Relaxed structures: I4/mcm Ta5Si3(110) on Fd-3m C(110)

1 cell of Ta5Si3(110) on 4 of C(110), with [001] along [1-10]; the film is strained by +1.3% and −0.9% in the plane and +0.1% along its normal. The learned potential PET-MAD placed the film on the substrate, for up to three pairs of terminations. DFT then relaxed up to 6 Å on each side of the interface, with the rest of the substrate held and the rest of the film rigid, and the same atoms of each slab alone.

The strained slab of I4/mcm Ta5Si3(110) alone (12 Si and 20 Ta atoms), relaxed in r2SCAN+rVV10:
32
Lattice="-5.0329 0 0 -2.5165 -7.1176 0 0 0 25.92" pbc="T T F"
Ta -2.521 -3.527 6.549
Si -5.036 -2.1 6.501
Ta -2.519 -0.674 6.549
Ta -2.505 -6.678 7.505
Ta -5.05 -4.641 7.505
Si -5.034 -6.881 8.924
Si -2.522 -4.438 8.924
Ta -3.778 -2.098 8.925
Ta -1.262 -2.103 8.925
Ta -2.517 -6.702 10.335
Ta -5.039 -4.617 10.335
Si -5.037 -2.1 11.245
Ta -2.51 -3.568 11.428
Ta -2.529 -0.633 11.428
Si -6.295 -5.66 12.425
Si -3.778 -5.66 12.425
Ta -5.035 -3.558 13.434
Ta -5.038 -0.643 13.435
Si -2.52 -2.1 13.617
Ta -5.036 -6.692 14.493
Ta -2.519 -4.626 14.492
Si -2.522 -6.869 15.929
Si -5.038 -4.45 15.93
Ta -3.775 -2.101 15.939
Ta -1.262 -2.101 15.937
Ta -5.03 -6.712 17.334
Ta -2.514 -4.609 17.332
Ta -5.029 -3.559 18.387
Si -2.514 -2.103 18.362
Ta -5.028 -0.64 18.385
Si -6.29 -5.658 19.417
Si -3.774 -5.66 19.417

The strained slab of I4/mcm Ta5Si3(110) alone (12 Si and 20 Ta atoms), relaxed in r2SCAN+rVV10:
32
Lattice="-5.0329 0 0 -2.5165 -7.1176 0 0 0 25.6" pbc="T T F"
Ta -5.031 -3.323 6.558
Ta -2.522 -1.669 6.557
Si -5.035 -6.055 7.122
Ta -2.524 -4.544 7.553
Ta -5.029 -0.448 7.553
Si -3.777 -2.496 8.601
Si -1.26 -2.496 8.595
Ta -5.048 -4.61 9.464
Ta -2.506 -0.381 9.465
Si -2.518 -6.055 9.7
Ta -2.518 -3.527 10.614
Ta -5.036 -1.465 10.614
Ta -6.292 -6.054 12.036
Ta -3.778 -6.055 12.036
Si -5.036 -3.716 12.035
Si -2.518 -1.276 12.036
Ta -2.519 -3.522 13.473
Ta -5.034 -1.47 13.475
Si -2.518 -6.054 14.358
Ta -5.035 -4.58 14.529
Ta -2.517 -0.408 14.531
Si -3.779 -2.496 15.587
Si -1.263 -2.495 15.586
Ta -2.52 -4.606 16.485
Ta -5.035 -0.383 16.485
Si -5.041 -6.05 16.683
Ta -5.034 -3.537 17.72
Ta -2.517 -1.448 17.715
Ta -6.298 -6.053 18.907
Ta -3.773 -6.055 18.903
Si -2.522 -3.751 19.029
Si -5.037 -1.238 19.028
